Relaxed structures from a DFT study of these cases:
- B on Si's site with added H near the interface of SiO2 on Si(001)
- B on Si's site near the interface of SiO2 on Si(001)

They can include metastable forms and reference structures, such as a clean host or a free molecule. Learned potentials proposed many of the starting structures, and made any amorphous part.

A periodic cell (BH7O86Si165, charge -1, net moment 1 μB), relaxed in r2SCAN:
259
Lattice="12.1738 0 0 0 12.1738 0 -0.3008 0.1299 29.8115" pbc="T T T"
O 0.978 8.331 -0.003
O 5.988 6.075 0.102
Si 9.374 11.255 0.112
O 3.829 1.392 0.207
Si 2.473 8.952 0.409
Si 2.28 0.925 0.544
O 10.438 10.101 0.48
Si 4.5 5.556 0.643
Si 11.738 7.683 0.632
Si 7.131 10.571 0.635
Si 5.305 1.926 0.704
Si 11.926 3.913 0.734
Si 7.475 6.623 0.678
Si 9.578 3.292 0.896
O 9.889 0.322 0.997
Si 2.341 10.984 1.687
Si 3.534 7.344 1.827
Si 6.131 0.086 1.931
Si 1.136 2.437 1.949
Si 7.221 8.595 1.939
Si 10.925 9.438 1.926
Si 8.433 4.974 2.037
Si 12.119 5.874 1.981
Si 4.838 3.741 2.074
Si 9.679 1.4 2.217
Si 5.342 8.013 3.247
Si 0.531 10.42 3.17
Si 4.192 11.564 3.155
Si 2.936 3.143 3.32
Si 1.78 6.645 3.263
Si 9.06 9.102 3.336
Si 7.825 0.695 3.438
Si 11.602 1.784 3.447
Si 6.663 4.293 3.411
Si 10.268 5.56 3.389
Si 1.141 8.553 4.55
Si 3.561 1.224 4.571
Si 4.772 9.807 4.64
Si 10.9 3.68 4.692
Si 2.381 4.921 4.727
Si 6.01 6.184 4.651
Si 8.462 10.971 4.679
Si -0.032 12.114 4.728
Si 7.227 2.494 4.789
Si 9.671 7.349 4.763
Si 1.793 0.613 6.027
Si 5.354 1.848 6.019
Si 4.217 5.534 6.046
Si 11.539 7.976 6.028
Si 2.946 9.161 5.981
Si 6.617 10.371 6.022
Si 9.091 3.077 6.078
Si 0.538 4.31 6.054
Si 7.822 6.74 6.065
Si 10.28 11.567 6.062
Si 6.011 0.039 7.368
Si 9.691 1.245 7.416
Si 1.157 2.46 7.379
Si 4.79 3.681 7.388
Si 8.46 4.904 7.41
Si -0.056 6.14 7.402
Si 3.582 7.359 7.383
Si 7.23 8.56 7.422
Si 10.895 9.76 7.429
Si 2.372 10.97 7.389
Si 7.838 0.645 8.741
Si 6.63 4.271 8.742
Si 4.198 11.599 8.731
Si 11.514 1.88 8.772
Si 2.966 3.085 8.753
Si 10.289 5.526 8.765
Si 1.768 6.733 8.76
Si 5.404 7.943 8.769
Si 9.069 9.137 8.797
Si 0.544 10.394 8.772
Si -0.065 0.057 10.127
Si 3.567 1.248 10.103
Si 7.239 2.464 10.118
Si 10.924 3.721 10.149
Si 2.363 4.901 10.127
Si 6.016 6.09 10.117
Si 1.12 8.545 10.113
Si 4.811 9.792 10.093
Si 8.449 11 10.108
Si 9.68 7.298 10.173
Si 2.971 9.189 11.396
Si 1.75 0.66 11.498
Si 5.395 1.854 11.457
Si 9.065 3.107 11.473
Si 0.576 4.337 11.546
Si 4.205 5.468 11.481
Si 7.827 6.677 11.511
Si 11.522 7.886 11.531
Si 6.62 10.402 11.466
Si 10.271 11.621 11.466
Si 3.779 7.427 12.652
Si 9.676 1.294 12.822
Si 7.224 8.558 12.787
Si 10.861 9.764 12.777
Si 2.327 10.954 12.788
Si 5.999 12.227 12.832
Si 1.184 2.49 12.894
Si 4.785 3.636 12.866
Si 8.442 4.864 12.924
Si 0.075 6.14 12.997
H 2.459 7.068 13.724
Si 9.019 9.198 14.126
Si 0.525 10.242 14.124
Si 4.135 11.572 14.135
Si 7.829 0.742 14.171
Si 11.492 1.886 14.209
Si 10.353 5.503 14.192
Si 5.428 8.002 14.17
Si 2.998 3.088 14.312
Si 6.562 4.231 14.28
B 1.455 6.614 14.436
Si 9.699 7.383 15.448
Si 8.362 11.054 15.449
Si -0.107 12.121 15.397
Si 2.327 5.059 15.487
Si 5.935 6.16 15.5
Si 1.037 8.332 15.502
Si 4.742 9.78 15.547
Si 3.556 1.129 15.63
Si 10.891 3.69 15.637
Si 7.129 2.39 15.748
Si 7.91 6.582 16.654
Si 10.287 11.412 16.72
Si 2.77 9.274 16.77
Si 6.415 10.915 16.775
Si 1.752 12.243 16.791
Si 8.864 3.546 16.887
Si 0.657 4.302 16.901
Si 4.169 5.604 16.941
Si 11.266 8.433 16.877
Si 5.516 1.042 16.989
O 8.27 5.058 17.144
O 10.76 9.936 17.249
O 2.244 10.749 17.239
H 4.598 4.336 17.611
O 0.358 5.715 17.654
H 10.06 0.12 17.898
O 7.822 7.611 17.923
O 1.059 3.283 18.122
O 1.294 0.692 18.231
O 3.041 8.432 18.174
O 6.851 10.148 18.18
O 9.209 3.099 18.432
O 11.344 7.83 18.403
Si 4.106 7.288 18.635
Si 6.994 8.662 18.814
Si 11.674 6.33 18.861
Si 1.584 2.059 19.024
O 10.31 5.493 19.032
O 5.506 8.051 18.971
Si 4.605 1.341 19.193
O 3.19 2.176 19.258
Si 9.636 4.145 19.601
O 4.335 12.015 19.807
O 3.686 6.702 20.125
O 5.618 2.133 20.191
O 0.388 6.306 20.195
O 7.8 8.807 20.21
O 0.769 1.979 20.428
O 10.742 3.416 20.493
O 8.363 4.6 20.459
H 2.127 11.005 20.57
O 6.043 5.714 20.803
Si 3.454 11.39 21.04
O 10.579 0.869 21.138
O 7.996 1.489 21.095
H 2.382 7.954 21.073
O 8.686 11.151 21.108
Si 11.525 2.197 21.168
Si 4.673 6.354 21.381
Si 6.536 2.029 21.514
Si 7.235 4.915 21.54
Si 8.102 9.699 21.522
Si 9.097 0.438 21.643
Si 0.527 6.927 21.67
O 4.195 10.102 21.683
O 1.716 8.015 21.766
O 6.686 3.513 22.146
O 11.314 7.645 22.069
O 3.327 0.35 22.197
O 5.037 7.698 22.195
O 3.976 5.244 22.328
O 6.711 9.816 22.329
O 9.193 9.049 22.504
O 5.848 1.06 22.629
Si 5.22 9.255 22.585
O 11.769 2.653 22.706
O 0.768 5.664 22.654
O 7.753 5.835 22.773
Si 4.322 1.128 23.198
O 3.889 2.679 23.169
O 9.966 4.588 23.193
Si 10.377 8.243 23.221
O 9.019 0.5 23.263
Si 3.863 4.226 23.581
Si 10.987 3.51 23.835
Si 8.941 5.654 23.856
O 9.711 7.05 24.103
Si 1.064 5.291 24.187
O 11.275 9.152 24.227
O 4.967 9.425 24.188
O 2.445 4.484 24.301
O 11.294 0.244 24.461
Si 9.836 0.927 24.579
O 4.238 0.443 24.672
O 10.069 2.519 24.72
O -0.107 4.307 24.739
O 5.033 4.506 24.675
O 1.13 6.652 25.041
O 1.689 11.992 24.961
O 4.803 7.048 25.123
O 8.387 5.107 25.264
Si 5.427 8.504 25.443
O 7.055 8.496 25.597
Si 0.214 12.161 25.608
Si 11.172 9.379 25.836
Si 3.082 12.272 25.753
O 9.06 0.444 25.89
Si 4.94 5.616 25.852
O 9.58 9.428 26.098
O -0.252 10.754 26.301
Si 1.113 7.372 26.485
O 2.255 8.519 26.5
O 0.314 1.32 26.568
O 11.859 8.136 26.637
Si 8.063 9.265 26.617
O 2.911 1.394 26.721
Si 7.748 5.075 26.74
O 6.276 5.74 26.742
O 3.306 11.002 26.722
O 3.669 5.258 26.763
O 7.448 10.754 26.81
O 4.814 8.969 26.872
O 7.461 3.553 27.183
Si 8.278 12.093 27.181
Si 3.32 9.476 27.252
Si 1.562 1.927 27.457
O 1.756 3.548 27.615
O 1.381 6.208 27.6
O 7.276 1.037 27.759
Si 2.478 5.008 27.817
O 8.73 5.882 27.752
O 8.161 8.472 28.019
Si 7.294 2.518 28.407
O 9.328 11.72 28.352
Si 8.74 7.156 28.791
O 3.023 9.383 28.841
O 1.285 1.205 28.882
H -0.152 4.279 29.134
O 5.902 2.615 29.243
H 6.044 10.486 29.202
O 8.574 2.803 29.344
O 3.171 5.157 29.274
O 10.273 7.432 29.315

A periodic cell (BH7O86Si165, charge -2), relaxed in r2SCAN:
259
Lattice="12.1738 0 0 0 12.1738 0 -0.3008 0.1299 29.8115" pbc="T T T"
O 5.983 6.061 0.095
Si 9.364 11.243 0.116
O 3.823 1.38 0.203
Si 2.467 8.942 0.412
O 10.428 10.088 0.483
Si 2.273 0.915 0.551
Si 4.495 5.548 0.647
Si 11.737 7.67 0.637
Si 7.122 10.56 0.639
Si 5.299 1.911 0.707
Si 11.917 3.897 0.744
Si 7.468 6.607 0.685
Si 9.567 3.279 0.895
O 9.878 0.313 0.995
Si 2.332 10.973 1.692
Si 3.527 7.333 1.832
Si 6.121 0.071 1.939
Si 7.21 8.581 1.941
Si 10.918 9.421 1.93
Si 1.129 2.422 1.958
Si 8.423 4.955 2.046
Si 12.115 5.86 1.987
Si 4.831 3.728 2.076
Si 9.67 1.391 2.22
Si 0.522 10.403 3.174
Si 4.181 11.547 3.162
Si 2.93 3.127 3.327
Si 1.771 6.633 3.267
Si 5.334 7.999 3.254
Si 9.049 9.081 3.338
Si 7.819 0.679 3.443
Si 6.651 4.277 3.424
Si 10.26 5.542 3.395
Si 11.591 1.769 3.454
Si 3.553 1.208 4.58
Si 1.134 8.538 4.558
Si 10.889 3.664 4.698
Si 2.372 4.907 4.735
Si 6.001 6.171 4.66
Si 4.763 9.79 4.652
Si 8.447 10.949 4.679
Si -0.041 12.097 4.734
Si 7.213 2.469 4.802
Si 9.66 7.331 4.769
Si 1.784 0.595 6.036
Si 5.341 1.816 6.043
Si 11.529 7.96 6.035
Si 2.938 9.142 5.997
Si 6.608 10.352 6.037
Si 9.077 3.062 6.089
Si 0.529 4.296 6.064
Si 4.207 5.517 6.059
Si 7.811 6.724 6.079
Si 10.268 11.542 6.061
Si 9.676 1.216 7.414
Si 1.148 2.442 7.382
Si 4.784 3.661 7.397
Si 8.443 4.887 7.429
Si -0.064 6.127 7.41
Si 3.574 7.338 7.401
Si 7.221 8.546 7.441
Si 10.886 9.741 7.437
Si 2.363 10.951 7.399
Si 5.988 12.174 7.409
Si 7.83 0.627 8.758
Si 11.498 1.847 8.76
Si 2.958 3.067 8.754
Si 6.614 4.255 8.769
Si 10.277 5.513 8.77
Si 1.757 6.713 8.771
Si 5.398 7.925 8.789
Si 9.065 9.123 8.811
Si 0.535 10.378 8.778
Si 4.17 11.544 8.779
Si 3.555 1.233 10.11
Si 7.243 2.45 10.14
Si 10.909 3.69 10.123
Si 2.376 4.878 10.136
Si 6.001 6.077 10.145
Si 1.124 8.539 10.124
Si 8.434 10.986 10.125
Si -0.076 12.211 10.134
Si 9.673 7.287 10.187
Si 4.766 9.728 10.161
Si 1.74 0.64 11.504
Si 5.387 1.84 11.457
Si 9.075 3.111 11.491
Si 0.569 4.276 11.508
Si 4.176 5.496 11.527
Si 7.821 6.676 11.528
Si 11.529 7.868 11.532
Si 2.941 9.065 11.509
Si 6.6 10.381 11.482
Si 10.258 11.617 11.48
Si 9.689 1.302 12.845
Si 4.816 3.641 12.845
Si 7.142 8.531 12.815
Si 10.814 9.736 12.772
Si 2.315 10.929 12.777
Si 5.976 12.214 12.836
Si 1.194 2.469 12.906
Si 0.17 6.094 12.921
Si 3.4 7.219 12.931
Si 8.5 4.891 12.952
B 1.865 6.427 14.012
Si 8.962 9.188 14.134
Si 0.455 10.357 14.093
Si 4.115 11.548 14.145
Si 7.81 0.76 14.152
Si 10.444 5.558 14.215
Si 5.293 7.944 14.163
Si 11.501 1.909 14.257
Si 3.053 3.046 14.291
Si 6.593 4.238 14.28
H 1.439 7.377 14.85
Si 2.428 5.027 15.395
Si 8.336 11.076 15.418
Si 5.961 6.165 15.504
Si 9.729 7.427 15.478
Si -0.125 12.129 15.464
Si 3.579 1.135 15.614
Si 4.725 9.759 15.558
Si 7.148 2.4 15.745
Si 10.929 3.738 15.661
Si 0.904 8.799 15.745
Si 7.931 6.591 16.651
Si 1.777 0.158 16.811
Si 6.409 10.919 16.759
Si 10.194 11.485 16.754
Si 8.888 3.562 16.882
Si 0.714 4.42 16.866
Si 4.191 5.631 16.937
Si 2.795 9.453 16.9
Si 5.53 1.044 16.98
Si 11.131 8.592 17.003
O 8.281 5.068 17.156
O 2.451 10.966 17.437
O 10.482 10.024 17.456
O 0.392 5.87 17.562
H 4.577 4.392 17.682
H 9.933 0.301 17.836
O 7.833 7.614 17.929
O 1.205 0.887 18.16
O 1.164 3.493 18.159
O 3.046 8.506 18.238
O 6.866 10.162 18.167
O 9.217 3.108 18.436
O 11.294 7.893 18.48
Si 4.11 7.331 18.629
Si 11.701 6.378 18.82
Si 7.01 8.68 18.803
Si 1.599 2.192 19.006
O 10.38 5.473 18.963
O 5.519 8.077 18.975
Si 4.622 1.356 19.179
O 3.206 2.189 19.254
Si 9.655 4.174 19.577
O 4.37 12.039 19.826
O 3.699 6.723 20.118
O 5.634 2.156 20.177
O 0.412 6.317 20.161
O 7.813 8.83 20.204
O 0.782 2.084 20.412
O 8.394 4.687 20.425
O 10.719 3.454 20.525
H 2.147 11.035 20.566
O 6.057 5.736 20.794
Si 3.475 11.413 21.041
O 10.608 0.896 21.122
O 8.012 1.486 21.072
H 2.387 7.974 21.054
O 8.73 11.158 21.122
Si 11.537 2.24 21.163
Si 4.688 6.376 21.368
Si 6.558 2.044 21.493
Si 7.261 4.946 21.516
Si 8.119 9.712 21.518
Si 9.128 0.457 21.632
Si 0.535 6.933 21.639
O 1.716 8.03 21.743
O 4.203 10.119 21.691
O 11.318 7.64 22.049
O 6.736 3.531 22.113
O 3.342 0.366 22.206
O 5.056 7.716 22.19
O 3.993 5.263 22.316
O 6.725 9.841 22.322
O 9.194 9.037 22.504
O 5.868 1.088 22.621
O 0.78 5.673 22.629
Si 5.237 9.273 22.582
O 11.78 2.664 22.711
O 7.765 5.852 22.766
Si 4.343 1.147 23.195
O 3.906 2.697 23.16
O 9.958 4.576 23.201
Si 10.387 8.236 23.209
O 9.046 0.542 23.252
Si 3.877 4.245 23.567
Si 10.999 3.518 23.842
Si 8.944 5.655 23.857
O 9.732 7.042 24.1
Si 1.077 5.31 24.165
O 11.284 9.149 24.212
O 4.987 9.435 24.187
O 2.455 4.499 24.281
O 11.313 0.243 24.45
Si 9.86 0.934 24.581
O 4.256 0.463 24.672
O 10.105 2.523 24.748
O -0.095 4.335 24.729
O 5.045 4.522 24.663
O 1.151 6.673 25.015
O 1.709 11.991 24.955
O 4.798 7.057 25.122
O 8.38 5.112 25.262
Si 5.436 8.508 25.443
O 7.063 8.489 25.595
Si 0.232 12.158 25.599
Si 4.942 5.623 25.848
Si 11.181 9.374 25.823
Si 3.1 12.277 25.751
O 9.081 0.431 25.882
O 9.589 9.419 26.09
O -0.24 10.748 26.285
Si 1.127 7.375 26.469
O 2.267 8.524 26.493
O 0.327 1.313 26.561
O 11.87 8.132 26.621
Si 8.073 9.258 26.616
O 2.92 1.394 26.723
Si 7.743 5.076 26.742
O 6.275 5.752 26.739
O 3.323 11.003 26.716
O 3.672 5.248 26.752
O 7.46 10.749 26.797
O 4.823 8.972 26.873
O 7.442 3.555 27.18
Si 8.288 12.088 27.175
Si 3.329 9.479 27.256
Si 1.57 1.921 27.462
O 1.759 3.544 27.608
O 1.387 6.203 27.575
O 7.281 1.037 27.73
Si 2.482 5.003 27.81
O 8.728 5.877 27.75
O 8.168 8.464 28.016
Si 7.285 2.511 28.4
O 9.325 11.713 28.354
Si 8.739 7.147 28.799
O 3.019 9.381 28.839
O 1.286 1.198 28.881
H -0.157 4.261 29.143
O 5.892 2.589 29.234
H 6.041 10.482 29.199
O 8.564 2.796 29.334
O 3.171 5.158 29.265
O 10.274 7.42 29.311
O 0.674 8.447 29.799

A periodic cell (BH7O86Si165, charge -2), relaxed in r2SCAN:
259
Lattice="12.1738 0 0 0 12.1738 0 -0.3008 0.1299 29.8115" pbc="T T T"
O 0.969 8.336 0.004
O 5.973 6.077 0.105
Si 9.361 11.263 0.11
O 3.816 1.399 0.211
Si 2.466 8.956 0.411
Si 2.266 0.931 0.547
O 10.423 10.106 0.479
Si 11.729 7.69 0.643
Si 7.118 10.575 0.633
Si 5.295 1.928 0.706
Si 11.91 3.918 0.74
Si 4.486 5.559 0.652
Si 7.461 6.622 0.682
Si 9.562 3.293 0.905
O 9.873 0.324 1.006
Si 2.326 10.989 1.688
Si 3.518 7.346 1.834
Si 6.115 0.085 1.934
Si 7.205 8.597 1.938
Si 10.908 9.447 1.929
Si 1.115 2.439 1.955
Si 8.41 4.971 2.046
Si 12.099 5.878 1.99
Si 4.824 3.741 2.079
Si 9.66 1.401 2.228
Si 0.515 10.425 3.173
Si 4.174 11.566 3.16
Si 2.918 3.146 3.324
Si 1.762 6.648 3.27
Si 5.326 8.016 3.251
Si 9.041 9.104 3.339
Si 7.804 0.694 3.446
Si 6.64 4.288 3.426
Si 10.245 5.562 3.397
Si 11.579 1.789 3.459
Si 3.538 1.225 4.576
Si 1.119 8.555 4.555
Si 4.748 9.807 4.644
Si 10.868 3.685 4.708
Si 2.358 4.922 4.732
Si 5.987 6.185 4.656
Si 8.437 10.968 4.686
Si 12.121 12.116 4.735
Si 7.197 2.483 4.805
Si 9.646 7.351 4.77
Si 1.772 0.615 6.034
Si 5.321 1.836 6.039
Si 11.515 7.976 6.033
Si 2.923 9.16 5.988
Si 6.59 10.37 6.031
Si 9.053 3.082 6.097
Si 0.514 4.313 6.061
Si 4.192 5.535 6.053
Si 7.794 6.744 6.073
Si 10.256 11.566 6.064
Si 9.662 1.241 7.418
Si 1.133 2.462 7.386
Si 4.762 3.681 7.397
Si 8.412 4.914 7.434
Si 12.093 6.141 7.409
Si 3.553 7.358 7.397
Si 7.196 8.56 7.434
Si 10.87 9.761 7.434
Si 2.346 10.969 7.397
Si 5.966 12.191 7.4
Si 7.807 0.645 8.743
Si 11.485 1.875 8.77
Si 2.943 3.087 8.76
Si 6.575 4.291 8.781
Si 10.258 5.528 8.765
Si 1.741 6.732 8.775
Si 5.372 7.942 8.79
Si 9.04 9.141 8.795
Si 0.519 10.395 8.775
Si 4.154 11.562 8.779
Si -0.089 0.059 10.128
Si 3.548 1.248 10.107
Si 7.218 2.47 10.119
Si 10.896 3.716 10.142
Si 2.359 4.902 10.141
Si 1.108 8.557 10.123
Si 8.414 11 10.106
Si 5.941 6.102 10.173
Si 9.643 7.303 10.166
Si 4.747 9.747 10.16
Si 1.73 0.662 11.496
Si 5.381 1.864 11.455
Si 9.045 3.109 11.475
Si 0.554 4.332 11.524
Si 7.797 6.684 11.509
Si 11.489 7.896 11.506
Si 2.923 9.091 11.513
Si 6.591 10.395 11.469
Si 10.238 11.622 11.458
Si 4.115 5.536 11.587
Si 5.984 0.062 12.823
Si 9.668 1.294 12.823
Si 7.127 8.534 12.791
Si 10.813 9.763 12.766
Si 2.308 10.96 12.781
Si 1.185 2.499 12.89
Si 4.777 3.647 12.866
Si 8.441 4.878 12.921
Si 0.131 6.173 12.944
Si 3.311 7.287 13.018
Si 10.384 5.531 14.146
Si 8.955 9.178 14.108
Si 0.488 10.263 14.103
Si 4.132 11.593 14.124
Si 7.823 0.738 14.17
Si 11.495 1.891 14.203
B 1.682 6.707 14.183
Si 5.288 7.976 14.156
Si 3.001 3.092 14.32
Si 6.557 4.254 14.29
Si 2.365 5.136 15.393
Si 9.694 7.379 15.424
Si 1.124 8.338 15.373
Si 8.369 11.048 15.447
Si -0.082 12.137 15.404
Si 5.913 6.185 15.506
Si 4.755 9.815 15.518
Si 3.551 1.121 15.634
Si 10.896 3.72 15.599
Si 7.133 2.401 15.738
H 3.542 7.595 16.257
Si 7.899 6.591 16.638
Si 2.877 9.077 16.733
Si 10.319 11.382 16.693
Si 0.708 4.293 16.805
Si 11.35 8.4 16.764
Si 6.418 10.922 16.754
Si 1.802 12.123 16.798
Si 8.874 3.566 16.86
Si 4.11 5.736 16.933
Si 5.526 1.047 16.973
O 8.273 5.07 17.139
O 10.835 9.9 17.153
O 2.269 10.624 17.157
H 4.493 4.396 17.552
O 0.434 5.629 17.691
O 1.124 3.158 17.921
O 7.806 7.62 17.911
H 10.074 12.205 17.911
O 6.836 10.15 18.167
O 1.37 0.58 18.255
O 11.439 7.808 18.299
O 3.018 8.514 18.328
O 9.238 3.123 18.408
Si 4.071 7.326 18.695
Si 11.722 6.325 18.823
Si 6.978 8.668 18.808
Si 1.612 2.012 18.941
O 10.33 5.531 19.007
O 5.506 8.056 19.032
Si 4.625 1.351 19.176
O 3.202 2.167 19.246
Si 9.648 4.184 19.566
O 4.375 12.027 19.814
O 5.623 2.15 20.191
O 0.394 6.33 20.189
O 3.679 6.735 20.207
O 7.812 8.825 20.197
O 0.757 2.022 20.332
O 8.375 4.631 20.433
O 10.739 3.458 20.483
H 2.159 11.004 20.57
O 6.054 5.726 20.816
Si 3.486 11.395 21.031
O 10.592 0.897 21.107
O 8.004 1.485 21.077
Si 11.538 2.228 21.114
H 2.395 7.984 21.084
O 8.724 11.155 21.101
Si 4.698 6.376 21.413
Si 6.549 2.038 21.502
Si 7.254 4.926 21.526
Si 8.124 9.706 21.507
Si 9.119 0.45 21.619
Si 0.551 6.939 21.66
O 4.228 10.115 21.698
O 1.713 8.052 21.765
O 6.722 3.518 22.138
O 11.331 7.622 22.095
O 3.35 0.354 22.198
O 5.092 7.708 22.241
O 6.747 9.838 22.34
O 4.023 5.259 22.374
O 9.214 9.045 22.489
O 5.869 1.075 22.632
O 0.828 5.67 22.636
Si 5.257 9.273 22.595
O 11.797 2.667 22.661
O 7.774 5.835 22.77
O 9.045 0.512 23.244
Si 4.343 1.131 23.196
O 3.907 2.683 23.193
O 9.99 4.601 23.192
Si 10.386 8.241 23.223
Si 3.895 4.23 23.605
Si 11.02 3.514 23.801
Si 8.957 5.657 23.855
O 9.712 7.059 24.118
Si 1.097 5.297 24.171
O 11.274 9.161 24.232
O 4.996 9.445 24.202
O 2.478 4.498 24.328
O 11.312 0.236 24.454
Si 9.859 0.933 24.561
O 4.255 0.445 24.675
O 10.11 2.521 24.695
O -0.073 4.305 24.711
O 5.06 4.5 24.712
O 1.136 6.658 25.032
O 1.705 11.991 24.962
O 4.81 7.055 25.136
O 8.399 5.105 25.265
Si 5.44 8.512 25.449
O 7.067 8.497 25.611
Si 0.229 12.16 25.604
Si 11.181 9.383 25.839
Si 3.098 12.274 25.752
O 9.078 0.459 25.878
Si 4.957 5.626 25.869
O 9.593 9.431 26.122
O -0.239 10.757 26.304
Si 1.123 7.374 26.475
O 2.268 8.52 26.497
O 0.324 1.322 26.561
O 11.872 8.14 26.637
Si 8.072 9.273 26.627
O 2.92 1.393 26.726
Si 7.761 5.088 26.741
O 3.316 11.005 26.727
O 3.691 5.27 26.789
O 6.295 5.765 26.754
O 7.462 10.767 26.804
O 4.824 8.974 26.882
O 7.462 3.571 27.194
Si 8.289 12.11 27.168
Si 3.328 9.478 27.255
Si 1.569 1.929 27.454
O 1.763 3.551 27.611
O 1.387 6.21 27.593
O 7.279 1.052 27.737
Si 2.482 5.011 27.819
O 8.744 5.896 27.751
O 8.156 8.486 28.035
Si 7.288 2.524 28.405
O 9.326 11.742 28.353
Si 8.734 7.164 28.798
O 3.017 9.383 28.842
O 1.279 1.213 28.88
H -0.168 4.284 29.139
O 5.893 2.608 29.239
H 6.032 10.493 29.199
O 3.154 5.156 29.288
O 10.265 7.441 29.325
O 8.563 2.799 29.352
